Tetragonal PbGaAlSe4 from first principles

This crystal was derived from SrGaAlS4 (P4/nbm; itself a constructed crystal) by replacing Sr by Pb, then replacing S by Se.

We optimised the atoms and lattice with plane-wave HSE06 in our DFT code, keeping the symmetry. For comparison we relaxed it with r2SCAN (our DFT code) and the machine-learned potential MACE-MPA-0.

Computing times, on virtual CPUs of a shared AMD EPYC server
Method | k-points | One run
HSE06 (our DFT code) | 4×4×5 | 71 s on 8 CPUs
r2SCAN (our DFT code) | 4×4×5 | 1.7 min on 1 CPU
revTPSS (VASP) | 4×4×5 | not given
mTASK (VASP) | 4×4×5 | not given
B3LYP (our DFT code) | 3×3×3 | 75 s on 2 CPUs
MACE-MPA-0 | n/a | under 1 s on 1 CPU
One run is the wall time to compute the 14-atom cell from scratch, at fixed geometry with those k-points, plus any analysis of its bands, orbitals and charges, which differs between methods. Semilocal runs correct the energies, forces and stresses of B3LYP (our DFT code) for a coarse k-mesh, and a single run's time leaves them out.

Spin-orbit coupling is left out of the properties listed below, though the crystal holds Pb.

The crystal is tetragonal (P4/nbm). Its primitive cell in POSCAR format:
PbGaAlSe4
1.0
7.7245 0 0
0 7.7245 0
0 0 6.2378
Al Se Ga Pb
2 8 2 2
Direct
0.5 0 0
0 0.5 0
0.8312 0.6688 0.2446
0.6688 0.8312 0.7554
0.3312 0.8312 0.2446
0.1688 0.6688 0.7554
0.1688 0.3312 0.2446
0.3312 0.1688 0.7554
0.6688 0.1688 0.2446
0.8312 0.3312 0.7554
0.5 0 0.5
0 0.5 0.5
0 0 0
0.5 0.5 0

At 0 K, HSE06 finds no imaginary vibration at the zone centre, though the hybrid B3LYP in our DFT code finds it unstable, with imaginary vibration at the zone centre (down to 27i cm⁻¹).

Property | Method and value
Band gap (eV) | HSE06 gives 1.83, r2SCAN gives 1.56
Formation energy (eV/atom) | HSE06 gives −0.801, r2SCAN gives −0.822, MACE-MPA-0 gives −0.703
Volume per atom (Å³) | HSE06 gives 26.59, r2SCAN gives 26.65, MACE-MPA-0 gives 27.51
Bulk modulus (GPa) | MACE-MPA-0 gives 35

In HSE06 the gap is indirect. PBEsol in our DFT code disagrees on the band gap, giving 0.95 eV. LDA in the program GPAW disagrees on the band gap, giving 0.96 eV.